Relaxed structures: Al0.3125Ga0.6875As0.0625P0.9375/In0.125Al0.875P on In0.125Al0.875P(110)

Each layer is strained to the substrate's lattice, and an alloy is one quasirandom cell.

Bulk Al0.3125Ga0.6875As0.0625P0.9375, strained in its (110) plane (5 Al, 1 As, 11 Ga and 15 P atoms), relaxed in r2SCAN+rVV10:
32
Lattice="7.8008 0 0 0 11.032 0 0 0 7.6761" pbc="T T T"
P 1.941 4.133 0.966
P 5.858 4.132 0.964
Ga 3.901 5.48 1.002
Ga 7.799 5.516 0.963
P 1.942 9.669 0.969
P 5.858 9.668 0.968
Al 3.902 11.025 0.96
Ga 7.799 11.03 0.968
P 0.003 1.383 2.878
P 3.903 1.386 2.877
Al 1.944 2.745 2.88
Ga 5.865 2.743 2.879
P 3.9 6.906 2.88
P 7.8 6.903 2.879
Ga 1.944 8.268 2.878
Ga 5.855 8.268 2.877
Ga 7.799 0 4.79
P 1.938 4.134 4.792
P 5.859 4.133 4.793
Al 3.899 5.474 4.752
Ga 7.797 5.517 4.795
P 1.943 9.668 4.79
P 5.858 9.666 4.79
Ga 3.903 11.024 4.795
P 0 1.381 6.718
P 3.9 1.384 6.717
Al 1.948 2.75 6.716
Al 5.853 2.746 6.715
As 3.902 6.902 6.712
P 7.8 6.903 6.717
Ga 1.908 8.304 6.719
Ga 5.894 8.304 6.719

Bulk In0.125Al0.875P, strained in its (110) plane (14 Al, 2 In and 16 P atoms), relaxed in r2SCAN+rVV10:
32
Lattice="7.8008 0 0 0 11.032 0 0 0 7.795" pbc="T T T"
P 5.849 4.139 0.974
Al 3.917 5.537 0.989
Al 7.784 5.54 0.988
P 5.753 9.543 0.981
P 2.047 9.565 0.975
Al 3.915 11.004 0.992
In 7.788 11.006 0.995
P 1.95 4.225 1.071
P 3.901 1.379 2.923
Al 1.967 2.785 2.937
Al 5.835 2.782 2.937
P 3.912 6.895 2.935
P 7.791 6.918 2.923
Al 1.965 8.252 2.94
Al 5.838 8.25 2.938
P 0.002 1.467 3.022
P 1.957 4.248 4.774
P 5.838 4.161 4.873
Al 3.915 5.539 4.859
Al 7.782 5.544 4.858
P 5.851 9.63 4.859
P 1.95 9.652 4.871
Al 3.915 11.007 4.856
Al 7.787 11.01 4.853
P 7.703 1.379 6.723
P 3.999 1.291 6.823
In 1.971 2.783 6.807
Al 5.832 2.78 6.807
P -0.001 6.895 6.82
P 3.9 6.872 6.81
Al 1.964 8.25 6.804
Al 5.837 8.245 6.802

A superlattice of the two layers (38 Al, 2 As, 22 Ga, 4 In and 62 P atoms), relaxed in r2SCAN:
128
Lattice="7.8008 0 0 0 11.032 0 0 0 30.9422" pbc="T T T"
P 5.848 4.149 0.931
P 1.947 9.652 0.937
Ga 3.917 5.55 0.951
Ga 7.783 5.546 0.959
P 5.845 9.619 0.961
Al 3.914 10.999 0.957
Ga 7.778 10.987 0.971
P 1.951 4.234 1.054
P 0.001 1.391 2.848
P 3.898 1.391 2.855
Al 1.946 2.76 2.89
Ga 5.857 2.755 2.851
P 3.904 6.919 2.87
P 7.791 6.917 2.885
Ga 1.945 8.276 2.867
Ga 5.85 8.274 2.897
Al 3.897 5.474 4.734
Ga 3.898 0.008 4.787
Ga 7.799 0.02 4.773
P 1.937 4.136 4.807
P 5.857 4.135 4.776
Ga 7.796 5.52 4.793
P 1.94 9.681 4.777
P 5.857 9.689 4.79
P -0.001 1.395 6.704
P 3.898 1.394 6.716
Al 1.948 2.759 6.725
Al 5.851 2.757 6.706
As 3.902 6.91 6.692
P 7.798 6.911 6.714
Ga 1.908 8.314 6.708
Ga 5.892 8.316 6.713
Al 3.901 0.002 8.635
Ga 7.797 0.006 8.621
P 1.943 4.145 8.644
P 5.856 4.142 8.634
Ga 7.798 5.525 8.641
P 1.942 9.679 8.637
P 5.857 9.678 8.639
Ga 3.901 5.496 8.666
P 0.004 1.387 10.527
Ga 5.864 2.749 10.549
P 3.9 6.925 10.544
P 3.902 1.389 10.56
Al 1.945 2.751 10.552
P 7.799 6.913 10.559
Ga 1.943 8.282 10.552
Ga 5.856 8.281 10.552
Ga 7.799 0.007 12.437
Al 3.9 5.487 12.407
P 5.85 4.149 12.458
P 1.947 4.154 12.45
Ga 7.796 5.526 12.478
P 1.944 9.67 12.478
P 5.858 9.669 12.476
Ga 3.904 11.03 12.486
P 0.001 1.473 14.287
P 3.9 1.389 14.414
Al 1.966 2.78 14.373
Al 5.836 2.78 14.391
P -0.001 6.897 14.416
As 3.903 6.859 14.399
Ga 1.927 8.279 14.395
Ga 5.877 8.281 14.39
In 0.003 0.024 16.344
Al 3.899 0 16.345
P 1.941 4.12 16.329
Al 0.001 5.507 16.349
P 5.764 9.596 16.342
P 5.861 4.119 16.362
Al 3.901 5.464 16.399
P 2.039 9.586 16.357
P 3.901 1.374 18.297
Al 1.964 2.771 18.277
Al 5.839 2.769 18.32
P 3.908 6.882 18.298
P 7.796 6.904 18.27
Al 1.964 8.246 18.3
Al 5.839 8.245 18.271
P 0.003 1.461 18.408
P 1.96 4.246 20.109
P 5.839 4.159 20.243
Al 3.917 5.538 20.228
Al 7.784 5.54 20.213
P 1.952 9.639 20.235
P 5.851 9.608 20.21
Al 3.917 10.992 20.216
Al 7.786 10.99 20.223
P 7.703 1.364 22.093
In 1.971 2.772 22.146
P 4.002 1.282 22.176
Al 5.835 2.769 22.169
P 0.002 6.886 22.176
P 3.9 6.865 22.18
Al 1.965 8.241 22.166
Al 5.838 8.234 22.159
P 5.852 4.129 24.128
Al 3.917 5.523 24.146
Al 7.786 5.528 24.135
P 5.754 9.534 24.132
P 2.049 9.558 24.129
Al 3.916 10.997 24.139
P 1.95 4.211 24.214
In 7.79 11.001 24.172
P 3.902 1.377 26.064
Al 1.969 2.782 26.091
Al 5.836 2.778 26.091
P 3.913 6.876 26.093
P 7.793 6.906 26.068
Al 1.968 8.238 26.086
Al 5.838 8.235 26.084
P 0.003 1.466 26.203
P 1.957 4.23 27.941
P 5.847 4.146 28.031
Al 3.918 5.531 28.028
Al 7.786 5.533 28.001
P 1.95 9.649 28.003
P 5.852 9.626 27.995
Al 3.915 11.001 27.988
Al 7.787 11.002 28.032
P 3.999 1.288 29.945
P -0.001 6.901 29.946
Al 1.947 8.272 29.947
P 7.702 1.288 29.977
In 1.947 2.746 29.969
Al 5.851 2.745 29.953
P 3.9 6.912 29.951
Al 5.853 8.267 29.951
